Relaxed structures from a DFT study of these cases:
- the reaction Y* + pyridine(g) → Y(py)* (py = pyridine) at a top Y atom (originally bonded to 8 F) on YF3(010)
- the reaction Y(py)* + 3 F* → Y vacancy + YF3(py)(g) (py = pyridine) at a top Y atom (originally bonded to 8 F) on YF3(010)
- the reaction Y* + 3 F* → Y vacancy + YF3(g) at a top Y atom (originally bonded to 8 F) on YF3(010)
- the reaction Y* + 3 F* + pyridine(g) → Y vacancy + YF3(py)(g) (py = pyridine) at a top Y atom (originally bonded to 8 F) on YF3(010)
- the etch reaction YF3(s) + pyridine(g) → YF3(py)(g) (py = pyridine) of bulk YF3 (Pnma)
- a top Y atom (originally bonded to 8 F) carrying 1 py (py = pyridine) on YF3(010)

They can include metastable forms and reference structures, such as a clean host or a free molecule. Learned potentials proposed many of the starting structures, and made any amorphous part.

A slab (C5F108H5NY36), relaxed in r2SCAN+rVV10 with the first 36 atoms held:
155
Lattice="13.0249 0 0 4.3416 12.7437 0 0 0 30" pbc="T T F"
F 1.567 1.014 6
F 5.909 1.014 6
F 10.25 1.014 6
F 4.946 4.2 6
F 9.287 4.2 6
F 13.629 4.2 6
F 5.909 7.386 6
F 10.25 7.386 6
F 14.592 7.386 6
F 4.946 10.572 6
F 9.287 10.572 6
F 13.629 10.572 6
F 3.89 0.137 7.216
F 8.231 0.137 7.216
F 12.573 0.137 7.216
F 2.623 3.323 7.216
F 6.965 3.323 7.216
F 11.306 3.323 7.216
F 3.889 6.509 7.216
F 8.231 6.509 7.216
F 12.573 6.509 7.216
F 6.965 9.695 7.216
F 11.306 9.695 7.216
F 15.648 9.695 7.216
Y 4.694 2.387 7.258
Y 9.035 2.386 7.258
Y 13.377 2.387 7.258
Y 6.161 5.572 7.258
Y 10.502 5.572 7.258
Y 14.844 5.572 7.258
Y 4.694 8.758 7.258
Y 9.035 8.758 7.258
Y 13.377 8.758 7.258
Y 6.161 11.944 7.258
Y 10.502 11.944 7.258
Y 14.844 11.944 7.258
F 1.62 1.058 8.57
F 5.962 1.058 8.569
F 10.305 1.058 8.571
F 4.895 4.243 8.572
F 9.237 4.245 8.574
F 13.576 4.245 8.574
F 5.96 7.427 8.572
F 10.3 7.425 8.579
F 14.646 7.431 8.57
F 4.894 10.616 8.571
F 9.235 10.615 8.57
F 13.578 10.613 8.571
F 3.82 2.143 9.387
F 8.163 2.147 9.388
F 12.506 2.144 9.396
F 2.696 5.329 9.388
F 7.036 5.325 9.395
F 11.374 5.328 9.402
F 3.822 8.516 9.389
F 8.156 8.515 9.386
F 12.501 8.507 9.397
F 7.032 11.699 9.388
F 11.376 11.696 9.384
F 15.719 11.699 9.39
Y 2.463 0.834 10.681
Y 6.803 0.831 10.673
Y 11.148 0.833 10.681
F 1.795 3.048 10.694
F 6.137 3.047 10.69
F 10.479 3.042 10.686
Y 4.052 4.019 10.683
Y 8.408 4.025 10.696
Y 12.728 4.027 10.697
F 4.721 6.234 10.685
F 9.057 6.236 10.688
F 13.408 6.235 10.691
Y 2.464 7.207 10.678
Y 6.804 7.201 10.682
Y 11.138 7.19 10.717
F 6.138 9.419 10.688
F 10.474 9.412 10.692
F 14.823 9.419 10.687
Y 4.054 10.393 10.684
Y 8.392 10.39 10.677
Y 12.732 10.385 10.679
F 4.72 12.607 10.683
F 9.061 12.602 10.675
F 13.405 12.601 10.678
F 3.833 2.135 11.968
F 8.168 2.131 11.96
F 12.5 2.147 11.988
F 2.689 5.332 11.972
F 7.045 5.329 11.988
F 11.386 5.322 12.007
F 3.832 8.514 11.976
F 8.168 8.508 11.969
F 12.507 8.517 11.982
F 7.035 11.701 11.976
F 11.377 11.694 11.968
F 15.724 11.702 11.98
F 5.967 1.044 12.787
F 1.619 1.054 12.798
F 10.308 1.051 12.798
F 9.254 4.235 12.819
F 13.578 4.247 12.814
F 4.883 4.261 12.793
F 5.974 7.429 12.804
F 10.309 7.41 12.84
F 14.662 7.439 12.796
F 4.892 10.624 12.8
F 9.23 10.62 12.788
F 13.585 10.62 12.794
F 8.234 0.115 14.142
Y 4.706 2.387 14.094
Y 9 2.365 14.077
Y 13.388 2.389 14.106
F 2.65 3.313 14.114
F 6.921 3.291 14.093
Y 6.171 5.569 14.113
Y 14.863 5.578 14.1
Y 4.701 8.76 14.106
Y 9.025 8.761 14.092
Y 13.388 8.763 14.093
F 6.954 9.698 14.144
F 11.324 9.721 14.149
F 15.657 9.699 14.148
Y 6.165 11.946 14.109
Y 10.502 11.937 14.1
Y 14.848 11.945 14.11
F 3.889 0.142 14.152
F 12.57 0.144 14.167
F 11.306 3.303 14.212
F 3.898 6.512 14.151
F 8.231 6.505 14.202
F 12.589 6.541 14.156
Y 10.507 5.559 14.265
F 1.567 1.015 15.378
F 5.92 1.008 15.364
F 10.225 1.014 15.384
F 9.13 4.126 15.359
F 4.958 4.198 15.375
F 13.737 4.174 15.383
F 5.901 7.388 15.377
F 14.605 7.395 15.379
F 10.219 7.488 15.4
F 4.949 10.576 15.376
F 9.28 10.576 15.361
F 13.649 10.564 15.381
N 11.429 5.206 16.592
H 10.846 3.231 16.685
H 12.079 7.152 16.707
C 11.416 4.004 17.183
C 12.115 6.185 17.19
C 12.092 3.736 18.361
C 12.828 6.004 18.364
H 12.049 2.743 18.788
H 13.376 6.833 18.79
C 12.823 4.752 18.959
H 13.376 4.572 19.872

A molecule (C5F3H5NY), relaxed in r2SCAN+rVV10:
15
C5F3H5NY
Y 0.429 -2.499 1.383
F 1.509 -3.576 0.067
F -1.43 -3.175 1.757
F 1.393 -1.47 2.84
N 0.04 -0.421 0.173
C -0.573 -0.353 -1.017
C -0.779 0.843 -1.68
C -0.332 2.017 -1.088
C 0.303 1.951 0.144
C 0.472 0.715 0.744
H -0.905 -1.293 -1.444
H -1.278 0.85 -2.639
H -0.478 2.97 -1.581
H 0.667 2.842 0.638
H 0.963 0.6 1.704
